Relaxed structures: Pnma PtSi(100) on Fm-3m TiN(100)

3 cells of PtSi(100) on 7 of TiN(100), with [011] along [01-3]; the film is strained by +1.4% and −3.6% in the plane and +1.1% along its normal. The learned potential PET-MAD placed the film on the substrate, for up to three pairs of terminations. DFT then relaxed up to 6 Å on each side of the interface, with the rest of the substrate held and the rest of the film rigid, and the same atoms of each slab alone.

The interface (42 N, 30 Pt, 30 Si and 42 Ti atoms), relaxed in r2SCAN+rVV10:
144
Lattice="2.9929 5.9858 0 -8.9787 2.9929 0 0 0 40.32" pbc="T T F"
N -8.977 2.993 7.33
N -5.984 2.993 7.33
N -2.991 2.993 7.33
N 0.001 2.993 7.33
N -5.984 5.985 7.33
N -2.991 5.985 7.33
N 0.001 5.985 7.33
Ti -1.496 1.494 7.512
Ti -7.482 4.487 7.512
Ti -4.489 4.487 7.512
Ti -1.496 4.487 7.512
Ti 1.497 4.487 7.512
Ti -4.489 7.48 7.512
Ti -1.496 7.48 7.512
N -1.497 1.495 9.493
Ti -5.988 2.991 9.513
Ti -2.995 2.991 9.513
Ti -0.002 2.991 9.513
N -7.482 4.488 9.493
N -4.49 4.488 9.493
N -1.497 4.488 9.493
N 1.496 4.488 9.493
Ti -5.988 5.984 9.513
Ti -2.995 5.984 9.513
Ti -0.002 5.984 9.513
Ti 2.991 5.984 9.513
N -4.49 7.481 9.493
N -1.497 7.481 9.493
Ti -1.499 1.496 11.593
N -5.986 2.992 11.623
N -2.993 2.992 11.623
N 0 2.992 11.623
Ti -7.485 4.489 11.593
Ti -4.492 4.489 11.593
Ti -1.499 4.489 11.593
Ti 1.494 4.489 11.593
N -5.986 5.984 11.623
N -2.993 5.985 11.623
N 0 5.984 11.623
N 2.992 5.984 11.623
Ti -4.492 7.482 11.593
Ti -1.499 7.482 11.593
N -4.489 1.502 13.687
N -1.498 1.492 13.722
Ti -5.992 2.991 13.69
Ti -2.997 2.988 13.745
Ti 0 2.993 13.75
N -7.481 4.487 13.701
N -4.493 4.49 13.71
N -1.5 4.487 13.696
N 1.499 4.493 13.72
Ti -2.989 5.994 13.74
Ti 0.002 5.982 13.745
N -4.491 7.48 13.698
Ti -8.97 2.997 13.763
Ti -5.999 5.98 13.75
Ti -4.524 1.511 15.78
N -5.98 3.001 15.815
N -3 2.997 15.812
N -0.008 2.984 15.849
Ti -7.452 4.47 15.81
Ti -4.519 4.487 15.827
Ti -1.487 4.506 15.812
N -5.976 5.995 15.846
N -3.003 5.985 15.824
Ti -4.454 7.509 15.813
Ti -1.499 1.514 15.867
Ti 1.48 4.456 15.862
N 0.002 5.995 15.88
N 2.991 5.981 15.877
Ti -3.107 3.014 17.831
N -4.521 1.52 17.854
Ti -8.809 2.998 17.886
Ti -0.069 3.02 17.908
N -7.461 4.459 17.892
N -1.519 4.488 17.887
Ti -5.995 5.887 17.898
Ti -2.908 6.075 17.867
N -4.46 7.487 17.91
N -1.521 1.507 18.046
N -4.488 4.517 18.027
N 1.503 4.481 17.963
Ti -0.104 5.975 17.954
Ti -6.042 2.926 18.412
Si 1.588 4.284 19.72
Si -1.795 1.891 19.809
Si -4.206 4.796 19.859
Pt -3.96 2.624 20.654
Pt -6.952 2.942 20.849
Pt -6.177 5.642 20.811
Pt 0.555 5.947 20.849
Pt -2.385 6.071 20.775
Pt -0.086 3.048 20.927
Si -0.123 0.718 21.587
Si -2.196 3.929 21.724
Si -4.366 6.861 21.718
Si -5.69 3.861 22.612
Si -0.809 6.913 22.632
Si 1.271 3.876 22.725
Pt -3.594 3.117 23.577
Pt -5.601 6.084 23.638
Pt 1.406 6.09 23.568
Pt -7.689 2.808 23.677
Pt -0.734 2.823 23.683
Pt -2.725 5.809 23.664
Si -5.594 2.009 24.597
Si -7.621 4.974 24.624
Si -0.616 5.018 24.591
Si -2.12 1.977 25.454
Si -4.115 4.97 25.454
Si -6.111 7.963 25.454
Pt -4.241 2.788 26.415
Pt -6.236 5.78 26.415
Pt 0.747 5.78 26.415
Pt -7.091 3.064 26.479
Pt -0.108 3.064 26.479
Pt -2.103 6.057 26.479
Si -0.235 0.882 27.436
Si -2.23 3.875 27.436
Si -4.226 6.867 27.436
Si -5.751 3.844 28.33
Si 1.232 3.844 28.33
Si -0.763 6.837 28.33
Pt -3.636 3.054 29.211
Pt -5.632 6.046 29.211
Pt 1.352 6.046 29.211
Pt -7.772 2.785 29.296
Pt -0.788 2.785 29.296
Pt -2.784 5.778 29.296
Si -5.644 1.987 30.342
Si -7.639 4.98 30.342
Si -0.655 4.98 30.342
Si -2.094 1.979 31.199
Si -4.089 4.971 31.199
Si -6.085 7.964 31.199
Pt -4.14 2.802 32.05
Pt -6.135 5.795 32.05
Pt 0.848 5.795 32.05
Pt -7.142 3.105 32.167
Pt -0.159 3.105 32.167
Pt -2.154 6.098 32.167
Si -0.243 0.919 32.999
Si -2.238 3.912 32.999
Si -4.233 6.905 32.999

The strained slab of Pnma PtSi(100) alone (30 Pt and 30 Si atoms), relaxed in r2SCAN+rVV10:
60
Lattice="2.9929 5.9858 0 -8.9787 2.9929 0 0 0 26.88" pbc="T T F"
Si -2.199 2.047 6.833
Si -4.196 5.038 6.835
Si -6.192 8.031 6.835
Pt -4.3 2.846 7.678
Pt -6.296 5.839 7.679
Pt 0.686 5.842 7.678
Pt -7.321 3.154 7.879
Pt -0.337 3.155 7.878
Pt -2.333 6.147 7.879
Si -0.387 0.969 8.682
Si -2.382 3.961 8.682
Si -4.378 6.954 8.683
Si -5.69 3.891 9.53
Si 1.293 3.892 9.53
Si -0.702 6.884 9.53
Pt -3.532 3.067 10.601
Pt -5.527 6.059 10.601
Pt 1.456 6.06 10.601
Pt -7.64 2.764 10.707
Pt -0.656 2.765 10.707
Pt -2.652 5.757 10.707
Si -5.541 1.993 11.556
Si -7.537 4.986 11.556
Si -0.553 4.986 11.556
Si -2.124 1.999 12.455
Si -4.119 4.992 12.455
Si -6.114 7.985 12.455
Pt -4.245 2.809 13.416
Pt -6.24 5.802 13.416
Pt 0.743 5.802 13.416
Pt -7.095 3.086 13.48
Pt -0.112 3.086 13.48
Pt -2.107 6.079 13.48
Si -0.239 0.904 14.437
Si -2.234 3.897 14.437
Si -4.229 6.889 14.437
Si -5.755 3.866 15.331
Si 1.228 3.866 15.331
Si -0.767 6.859 15.331
Pt -3.64 3.075 16.211
Pt -5.636 6.068 16.211
Pt 1.348 6.068 16.211
Pt -7.776 2.807 16.297
Pt -0.792 2.807 16.297
Pt -2.788 5.8 16.297
Si -5.647 2.009 17.343
Si -7.643 5.002 17.343
Si -0.659 5.002 17.343
Si -2.098 2.001 18.2
Si -4.093 4.993 18.2
Si -6.088 7.986 18.2
Pt -4.144 2.824 19.051
Pt -6.139 5.817 19.051
Pt 0.845 5.816 19.051
Pt -7.146 3.127 19.168
Pt -0.162 3.127 19.168
Pt -2.158 6.12 19.168
Si -0.247 0.942 20
Si -2.242 3.934 20
Si -4.237 6.927 20
